Relaxed structures from a DFT study of Cl substituting for Al at the coincidence interface of RuAl(110) with Ti-terminated TiN(111)

They can include metastable forms and reference structures, such as a clean host or a free molecule. Learned potentials proposed many of the starting structures, and made any amorphous part.

A slab (Al77ClN63Ru78Ti84, net moment 19.2 μB), relaxed in r2SCAN with the first 68 atoms held:
303
Lattice="-2.9827 8.4365 0 -17.8964 -4.2182 0 0 0 33.09" pbc="T T F"
N -14.542 -3.151 12.512
N -12.57 -0.913 12.497
N -15.535 -0.338 12.491
N -18.515 0.248 12.505
N -10.617 1.309 12.548
N -13.598 1.882 12.526
N -16.556 2.457 12.535
N -11.647 4.104 12.512
N -14.607 4.693 12.485
N -3.623 5.074 12.537
N -17.485 -2.55 12.551
N -9.612 -1.518 12.564
N -4.587 0.071 12.612
N -7.617 0.705 12.587
N -2.596 2.283 12.603
N -5.631 2.909 12.602
N -19.497 3.048 12.554
N -8.658 3.514 12.564
N -6.622 5.694 12.595
N -9.627 6.313 12.62
N -4.571 7.875 12.579
Ti -11.995 2.434 13.645
Ti -12.896 -2.577 13.671
Ti -15.791 -1.997 13.681
Ti -18.78 -1.41 13.663
Ti -7.98 -0.923 13.706
Ti -10.929 -0.317 13.71
Ti -13.887 0.222 13.735
Ti -16.855 0.752 13.744
Ti -19.837 1.321 13.712
Ti -8.972 1.828 13.741
Ti -14.958 3.036 13.662
Ti -3.946 3.429 13.73
Ti -17.883 3.623 13.701
Ti -20.792 4.231 13.72
Ti -12.997 5.222 13.688
Ti -4.922 6.165 13.694
Ti -7.95 6.827 13.738
Ti -2.849 0.608 13.771
Ti -5.904 1.201 13.764
Ti -7.011 4.033 13.758
Ti -10.038 4.619 13.76
Ru -15.47 -3.628 15.797
Ru -12.335 0.42 15.821
Ru -9.36 0.365 15.821
Ru -15.378 0.53 15.838
Ru -18.414 0.641 15.845
Ru -15.34 4.634 15.788
Ru -6.486 0.363 15.936
Ru -0.652 0.641 15.897
Ru -12.19 4.625 15.875
Ru -6.302 4.822 15.922
Ru -3.452 4.836 15.864
Al -13.932 -1.593 16.047
Ru -3.638 0.549 16
Ru -9.165 4.659 15.965
Al -10.859 -1.746 16.077
Al -17.003 -1.483 16.068
Al -13.752 2.548 16.07
Al -10.732 2.527 16.069
Al -7.798 2.546 16.138
Al -16.845 2.63 16.089
Al -2.088 2.718 16.123
Al -19.919 2.755 16.115
Al -7.808 -1.767 16.24
Al -4.996 2.647 16.172
Al -4.99 6.977 16.248
Al -7.888 6.814 16.363
Ti -17.89 -4.203 6.53
Ti -12.9 -2.586 6.501
Ti -15.892 -1.992 6.508
Ti -18.881 -1.392 6.531
Ti -7.923 -0.965 6.541
Ti -10.908 -0.364 6.515
Ti -13.898 0.226 6.502
Ti -16.889 0.818 6.508
Ti -19.877 1.419 6.528
Ti -8.919 1.845 6.538
Ti -11.9 2.445 6.516
Ti -14.89 3.041 6.504
Ti -17.882 3.633 6.511
Ti -9.914 4.658 6.541
Ti -12.896 5.257 6.517
Ti -4.96 6.248 6.55
Ti -2.974 0.623 6.551
Ti -5.945 1.236 6.555
Ti -3.969 3.437 6.551
Ti -6.941 4.049 6.556
Ti -7.932 6.863 6.556
N -16.224 -3.674 7.629
N -11.242 -2.048 7.623
N -14.23 -1.455 7.616
N -17.218 -0.861 7.63
N -9.254 0.165 7.648
N -12.239 0.762 7.623
N -15.228 1.354 7.615
N -18.214 1.952 7.63
N -10.25 2.979 7.647
N -13.235 3.574 7.622
N -16.222 4.166 7.616
N -11.243 5.792 7.648
N -6.275 -0.438 7.674
N -1.311 1.149 7.656
N -4.291 1.76 7.676
N -7.271 2.373 7.672
N -2.307 3.96 7.653
N -5.289 4.572 7.675
N -8.266 5.185 7.672
N -3.3 6.775 7.656
N -6.281 7.387 7.677
Ti -14.565 -3.139 8.823
Ti -17.542 -2.546 8.846
Ti -9.59 -1.515 8.845
Ti -12.573 -0.921 8.824
Ti -15.559 -0.326 8.828
Ti -18.543 0.272 8.846
Ti -10.586 1.294 8.848
Ti -13.571 1.888 8.825
Ti -16.552 2.481 8.828
Ti -19.532 3.083 8.848
Ti -14.569 4.705 8.827
Ti -4.623 0.086 8.899
Ti -7.605 0.695 8.877
Ti -2.628 2.278 8.875
Ti -5.613 2.891 8.889
Ti -8.599 3.507 8.881
Ti -11.586 4.111 8.85
Ti -3.628 5.094 8.871
Ti -6.613 5.707 8.886
Ti -9.594 6.317 8.874
Ti -4.621 7.908 8.875
N -12.906 -2.599 10.072
N -15.878 -2.01 10.081
N -18.864 -1.41 10.103
N -7.937 -0.978 10.125
N -10.921 -0.377 10.089
N -13.901 0.212 10.071
N -2.961 0.61 10.137
N -16.877 0.803 10.078
N -5.95 1.226 10.148
N -19.859 1.403 10.101
N -8.936 1.835 10.119
N -11.922 2.432 10.083
N -14.906 3.019 10.069
N -3.962 3.416 10.127
N -17.876 3.614 10.081
N -6.954 4.036 10.137
N -20.852 4.217 10.106
N -9.935 4.65 10.119
N -12.913 5.249 10.086
N -4.951 6.236 10.129
N -7.938 6.85 10.146
Ti -16.206 -3.687 11.349
Ti -11.242 -2.051 11.326
Ti -14.215 -1.461 11.312
Ti -17.205 -0.879 11.325
Ti -12.261 0.762 11.333
Ti -15.223 1.345 11.343
Ti -10.279 2.971 11.347
Ti -13.266 3.564 11.31
Ti -16.227 4.158 11.315
Ti -6.28 -0.448 11.389
Ti -9.279 0.169 11.362
Ti -1.287 1.131 11.378
Ti -4.27 1.754 11.418
Ti -18.197 1.917 11.35
Ti -7.278 2.36 11.392
Ti -2.309 3.938 11.36
Ti -5.303 4.562 11.386
Ti -8.296 5.195 11.407
Ti -11.267 5.785 11.373
Ti -3.272 6.752 11.365
Ti -6.266 7.378 11.399
Al -16.897 -3.651 18.089
Ru -15.393 -1.577 18.09
Ru -12.379 -1.64 18.082
Ru -18.387 -1.536 18.138
Al -10.867 0.448 18.074
Al -16.876 0.545 18.074
Al -13.86 0.484 18.066
Ru -15.346 2.604 18.091
Ru -12.337 2.561 18.101
Ru -9.367 2.566 18.141
Ru -18.372 2.663 18.108
Al -16.866 4.733 18.052
Al -13.845 4.673 18.067
Al -1.971 4.784 18.101
Ru -9.388 -1.673 18.154
Al -7.92 0.463 18.157
Al -4.969 0.512 18.222
Al -1.992 0.568 18.169
Ru -6.414 2.604 18.185
Ru -3.459 2.655 18.174
Al -10.842 4.656 18.151
Al -7.853 4.698 18.208
Al -4.912 4.752 18.167
Ru -3.455 6.901 18.182
Ru -9.395 6.783 18.279
Ru -6.409 6.862 18.28
Al -16.86 -1.581 20.238
Al -13.875 -1.603 20.218
Al -10.903 -1.631 20.245
Ru -18.353 0.529 20.223
Ru -15.367 0.508 20.207
Ru -12.374 0.484 20.211
Ru -9.413 0.476 20.247
Ru -0.457 0.543 20.244
Al -16.864 2.627 20.198
Al -13.863 2.597 20.209
Al -10.876 2.589 20.237
Ru -18.353 4.747 20.203
Ru -15.368 4.713 20.196
Ru -12.381 4.689 20.228
Al -7.933 -1.63 20.318
Ru -6.433 0.491 20.289
Ru -3.44 0.526 20.292
Al -19.84 2.645 20.257
Al -7.907 2.595 20.284
Al -4.928 2.621 20.299
Al -1.953 2.641 20.273
Ru -9.389 4.698 20.279
Ru -6.402 4.724 20.291
Ru -3.43 4.749 20.258
Al -4.91 6.854 20.335
Al -7.903 6.829 20.36
Al -16.853 -3.693 22.334
Al -16.844 0.509 22.35
Al -13.873 0.506 22.333
Ru -18.349 2.62 22.341
Ru -15.387 2.603 22.304
Ru -12.365 2.593 22.327
Al -16.861 4.734 22.313
Al -13.879 4.713 22.314
Ru -18.346 -1.589 22.363
Ru -15.363 -1.581 22.355
Ru -12.391 -1.597 22.362
Ru -9.419 -1.621 22.385
Al -10.912 0.49 22.373
Al -7.924 0.489 22.373
Al -4.931 0.503 22.389
Al -1.936 0.519 22.373
Ru -9.396 2.601 22.373
Ru -6.419 2.611 22.407
Ru -3.437 2.62 22.397
Al -10.898 4.712 22.358
Al -7.904 4.719 22.387
Al -4.914 4.731 22.384
Al -1.94 4.733 22.352
Ru -9.406 6.822 22.415
Ru -6.408 6.837 22.428
Ru -3.421 6.848 22.398
Al -13.889 2.656 24.286
Al -16.861 -1.599 24.449
Al -13.871 -1.633 24.447
Ru -18.34 0.504 24.439
Al -16.884 2.622 24.417
Al -10.861 2.619 24.441
Ru -18.353 4.737 24.433
Ru -15.363 4.718 24.428
Al -10.898 -1.603 24.465
Al -7.926 -1.612 24.489
Ru -9.412 0.498 24.46
Ru -6.428 0.501 24.475
Ru -3.433 0.507 24.477
Ru -0.445 0.508 24.46
Al -19.822 2.617 24.48
Al -7.919 2.612 24.504
Al -4.927 2.613 24.508
Al -1.938 2.613 24.481
Ru -12.389 4.699 24.457
Ru -9.404 4.724 24.472
Ru -6.413 4.721 24.482
Ru -3.423 4.724 24.466
Al -7.912 6.833 24.518
Al -4.911 6.832 24.516
Ru -15.326 0.533 24.57
Ru -12.431 0.546 24.581
Ru -15.244 2.527 26.411
Ru -12.524 2.537 26.414
Al -16.792 -3.68 26.531
Al -16.828 4.649 26.463
Al -10.935 4.683 26.541
Al -1.937 4.704 26.54
Al -13.929 4.805 26.505
Ru -18.338 -1.627 26.554
Ru -9.405 -1.613 26.568
Ru -15.31 -1.544 26.561
Ru -12.453 -1.546 26.573
Al -16.947 0.48 26.569
Al -10.814 0.493 26.582
Al -7.911 0.509 26.552
Al -4.942 0.489 26.561
Al -1.935 0.488 26.559
Ru -18.331 2.604 26.558
Ru -9.425 2.616 26.582
Ru -6.419 2.621 26.592
Ru -3.427 2.598 26.584
Al -7.913 4.727 26.564
Al -4.898 4.735 26.56
Ru -9.435 6.81 26.589
Ru -6.415 6.828 26.595
Ru -3.388 6.853 26.582
Cl -13.884 -0.502 28.156

A slab (Al77ClN63Ru78Ti84, net moment 18.1 μB), relaxed in r2SCAN with the first 68 atoms held:
303
Lattice="-2.9827 8.4365 0 -17.8964 -4.2182 0 0 0 33.09" pbc="T T F"
N -14.542 -3.151 12.512
N -12.57 -0.913 12.497
N -15.535 -0.338 12.491
N -18.515 0.248 12.505
N -10.617 1.309 12.548
N -13.598 1.882 12.526
N -16.556 2.457 12.535
N -11.647 4.104 12.512
N -14.607 4.693 12.485
N -3.623 5.074 12.537
N -17.485 -2.55 12.551
N -9.612 -1.518 12.564
N -4.587 0.071 12.612
N -7.617 0.705 12.587
N -2.596 2.283 12.603
N -5.631 2.909 12.602
N -19.497 3.048 12.554
N -8.658 3.514 12.564
N -6.622 5.694 12.595
N -9.627 6.313 12.62
N -4.571 7.875 12.579
Ti -11.995 2.434 13.645
Ti -12.896 -2.577 13.671
Ti -15.791 -1.997 13.681
Ti -18.78 -1.41 13.663
Ti -7.98 -0.923 13.706
Ti -10.929 -0.317 13.71
Ti -13.887 0.222 13.735
Ti -16.855 0.752 13.744
Ti -19.837 1.321 13.712
Ti -8.972 1.828 13.741
Ti -14.958 3.036 13.662
Ti -3.946 3.429 13.73
Ti -17.883 3.623 13.701
Ti -20.792 4.231 13.72
Ti -12.997 5.222 13.688
Ti -4.922 6.165 13.694
Ti -7.95 6.827 13.738
Ti -2.849 0.608 13.771
Ti -5.904 1.201 13.764
Ti -7.011 4.033 13.758
Ti -10.038 4.619 13.76
Ru -15.47 -3.628 15.797
Ru -12.335 0.42 15.821
Ru -9.36 0.365 15.821
Ru -15.378 0.53 15.838
Ru -18.414 0.641 15.845
Ru -15.34 4.634 15.788
Ru -6.486 0.363 15.936
Ru -0.652 0.641 15.897
Ru -12.19 4.625 15.875
Ru -6.302 4.822 15.922
Ru -3.452 4.836 15.864
Al -13.932 -1.593 16.047
Ru -3.638 0.549 16
Ru -9.165 4.659 15.965
Al -10.859 -1.746 16.077
Al -17.003 -1.483 16.068
Al -13.752 2.548 16.07
Al -10.732 2.527 16.069
Al -7.798 2.546 16.138
Al -16.845 2.63 16.089
Al -2.088 2.718 16.123
Al -19.919 2.755 16.115
Al -7.808 -1.767 16.24
Al -4.996 2.647 16.172
Al -4.99 6.977 16.248
Al -7.888 6.814 16.363
Cl -12.554 -0.889 4.715
Ti -17.895 -4.201 6.53
Ti -12.905 -2.598 6.505
Ti -15.925 -2 6.514
Ti -18.885 -1.395 6.531
Ti -7.921 -0.967 6.543
Ti -10.887 -0.359 6.517
Ti -13.913 0.235 6.502
Ti -16.892 0.814 6.509
Ti -19.882 1.418 6.526
Ti -8.919 1.846 6.542
Ti -11.889 2.474 6.524
Ti -14.886 3.04 6.51
Ti -17.888 3.633 6.512
Ti -9.914 4.658 6.542
Ti -12.865 5.242 6.524
Ti -2.977 0.623 6.552
Ti -5.942 1.237 6.554
Ti -3.971 3.436 6.553
Ti -6.936 4.051 6.556
Ti -4.962 6.247 6.553
Ti -7.927 6.863 6.555
N -16.227 -3.677 7.634
N -11.24 -2.049 7.603
N -14.233 -1.456 7.595
N -17.223 -0.859 7.636
N -12.238 0.762 7.601
N -15.243 1.366 7.617
N -18.214 1.951 7.63
N -13.236 3.574 7.631
N -16.226 4.149 7.616
N -6.275 -0.437 7.674
N -9.235 0.171 7.653
N -1.314 1.148 7.659
N -4.291 1.76 7.679
N -7.269 2.373 7.673
N -10.245 2.98 7.655
N -2.309 3.959 7.654
N -5.288 4.573 7.678
N -8.264 5.185 7.673
N -11.238 5.794 7.657
N -3.302 6.775 7.657
N -6.281 7.387 7.68
Ti -14.563 -3.136 8.82
Ti -9.593 -1.512 8.843
Ti -12.573 -0.921 8.817
Ti -15.556 -0.327 8.825
Ti -18.545 0.271 8.846
Ti -10.585 1.29 8.845
Ti -13.571 1.884 8.822
Ti -16.552 2.484 8.827
Ti -19.535 3.083 8.847
Ti -14.571 4.708 8.824
Ti -17.546 -2.547 8.851
Ti -4.622 0.086 8.899
Ti -7.605 0.695 8.877
Ti -2.63 2.278 8.877
Ti -5.612 2.893 8.891
Ti -8.597 3.507 8.882
Ti -11.582 4.112 8.86
Ti -3.628 5.094 8.873
Ti -6.613 5.707 8.887
Ti -9.592 6.318 8.875
Ti -4.622 7.908 8.877
N -12.907 -2.597 10.067
N -15.878 -2.01 10.081
N -18.865 -1.41 10.104
N -7.937 -0.977 10.125
N -10.922 -0.378 10.085
N -13.9 0.21 10.067
N -2.961 0.61 10.138
N -16.877 0.803 10.078
N -5.95 1.226 10.149
N -19.86 1.403 10.102
N -8.935 1.835 10.118
N -11.922 2.429 10.083
N -14.905 3.02 10.067
N -3.962 3.417 10.128
N -17.876 3.614 10.081
N -6.953 4.036 10.139
N -20.853 4.216 10.107
N -9.932 4.65 10.121
N -12.915 5.251 10.088
N -4.95 6.237 10.13
N -7.937 6.85 10.147
Ti -16.206 -3.687 11.348
Ti -11.243 -2.051 11.324
Ti -14.215 -1.462 11.311
Ti -17.205 -0.879 11.324
Ti -12.261 0.761 11.331
Ti -15.224 1.344 11.341
Ti -10.28 2.97 11.347
Ti -13.267 3.564 11.309
Ti -16.227 4.159 11.314
Ti -6.279 -0.448 11.39
Ti -9.279 0.169 11.361
Ti -1.287 1.132 11.379
Ti -4.271 1.754 11.418
Ti -18.198 1.917 11.351
Ti -7.277 2.361 11.393
Ti -2.309 3.937 11.36
Ti -5.303 4.563 11.387
Ti -8.296 5.195 11.407
Ti -11.268 5.785 11.374
Ti -3.272 6.752 11.366
Ti -6.266 7.378 11.4
Al -16.899 -3.651 18.087
Ru -9.384 -1.672 18.149
Ru -15.395 -1.576 18.083
Ru -12.378 -1.64 18.076
Ru -18.391 -1.536 18.132
Al -10.868 0.449 18.076
Al -16.877 0.546 18.078
Al -13.861 0.484 18.069
Ru -15.347 2.603 18.092
Ru -12.338 2.561 18.102
Ru -9.367 2.567 18.142
Ru -18.373 2.662 18.109
Al -16.867 4.733 18.051
Al -13.844 4.674 18.066
Al -1.972 4.785 18.104
Al -7.919 0.464 18.159
Al -4.971 0.513 18.223
Al -1.993 0.568 18.17
Ru -6.415 2.605 18.187
Ru -3.46 2.655 18.175
Al -10.841 4.656 18.152
Al -7.853 4.699 18.209
Al -4.912 4.753 18.169
Ru -3.455 6.901 18.184
Ru -9.395 6.784 18.279
Ru -6.41 6.863 18.281
Al -16.872 -1.58 20.218
Al -13.877 -1.603 20.2
Al -10.891 -1.631 20.222
Ru -18.354 0.532 20.228
Ru -15.369 0.51 20.211
Ru -12.375 0.486 20.214
Ru -0.459 0.541 20.246
Al -16.865 2.628 20.203
Al -13.865 2.597 20.212
Al -10.875 2.59 20.239
Ru -18.357 4.748 20.2
Ru -15.366 4.714 20.191
Ru -12.379 4.688 20.227
Al -7.931 -1.629 20.316
Ru -9.413 0.479 20.25
Ru -6.434 0.494 20.293
Ru -3.442 0.527 20.295
Al -19.839 2.645 20.263
Al -7.909 2.597 20.289
Al -4.929 2.623 20.303
Al -1.955 2.642 20.272
Ru -9.389 4.7 20.282
Ru -6.404 4.725 20.294
Ru -3.43 4.75 20.263
Al -4.912 6.854 20.338
Al -7.905 6.831 20.364
Al -16.853 -3.698 22.34
Ru -15.385 -1.583 22.317
Ru -12.369 -1.6 22.319
Al -13.875 0.502 22.337
Ru -15.387 2.602 22.313
Ru -12.365 2.588 22.331
Al -16.861 4.731 22.304
Al -13.878 4.707 22.315
Ru -18.35 -1.589 22.358
Ru -9.416 -1.618 22.377
Al -16.847 0.513 22.362
Al -10.91 0.494 22.384
Al -7.929 0.493 22.382
Al -4.932 0.505 22.393
Al -1.937 0.519 22.377
Ru -18.345 2.625 22.35
Ru -9.401 2.605 22.378
Ru -6.42 2.613 22.411
Ru -3.435 2.624 22.402
Al -10.9 4.711 22.362
Al -7.908 4.721 22.392
Al -4.917 4.733 22.387
Al -1.935 4.738 22.362
Ru -9.409 6.824 22.421
Ru -6.411 6.839 22.434
Ru -3.424 6.848 22.401
Al -13.869 -1.645 24.293
Al -13.89 2.655 24.294
Al -16.877 -1.606 24.436
Al -16.875 2.617 24.434
Ru -18.341 4.738 24.442
Ru -15.371 4.722 24.428
Al -10.884 -1.607 24.451
Al -7.936 -1.605 24.497
Ru -18.331 0.508 24.457
Ru -9.423 0.504 24.474
Ru -6.43 0.506 24.476
Ru -3.433 0.511 24.481
Ru -0.441 0.508 24.465
Al -19.817 2.618 24.481
Al -10.875 2.619 24.453
Al -7.923 2.615 24.506
Al -4.926 2.616 24.514
Al -1.93 2.618 24.491
Ru -12.397 4.707 24.457
Ru -9.411 4.726 24.479
Ru -6.415 4.724 24.485
Ru -3.423 4.727 24.468
Al -7.916 6.837 24.526
Al -4.913 6.834 24.521
Ru -15.315 0.499 24.61
Ru -12.443 0.514 24.622
Ru -15.216 -1.505 26.423
Ru -12.545 -1.494 26.434
Ru -15.216 2.503 26.428
Ru -12.546 2.512 26.429
Al -16.793 -3.661 26.534
Al -16.809 4.626 26.495
Al -10.959 4.673 26.545
Al -1.941 4.712 26.541
Al -13.934 4.822 26.501
Ru -18.329 -1.612 26.573
Ru -9.414 -1.603 26.585
Al -16.933 0.5 26.613
Al -10.822 0.511 26.627
Al -7.912 0.519 26.552
Al -4.948 0.49 26.56
Al -1.932 0.496 26.561
Ru -18.34 2.613 26.57
Ru -9.422 2.626 26.588
Ru -6.419 2.629 26.595
Ru -3.428 2.602 26.588
Al -7.915 4.735 26.567
Al -4.898 4.741 26.559
Ru -9.446 6.808 26.591
Ru -6.415 6.834 26.601
Ru -3.386 6.86 26.584
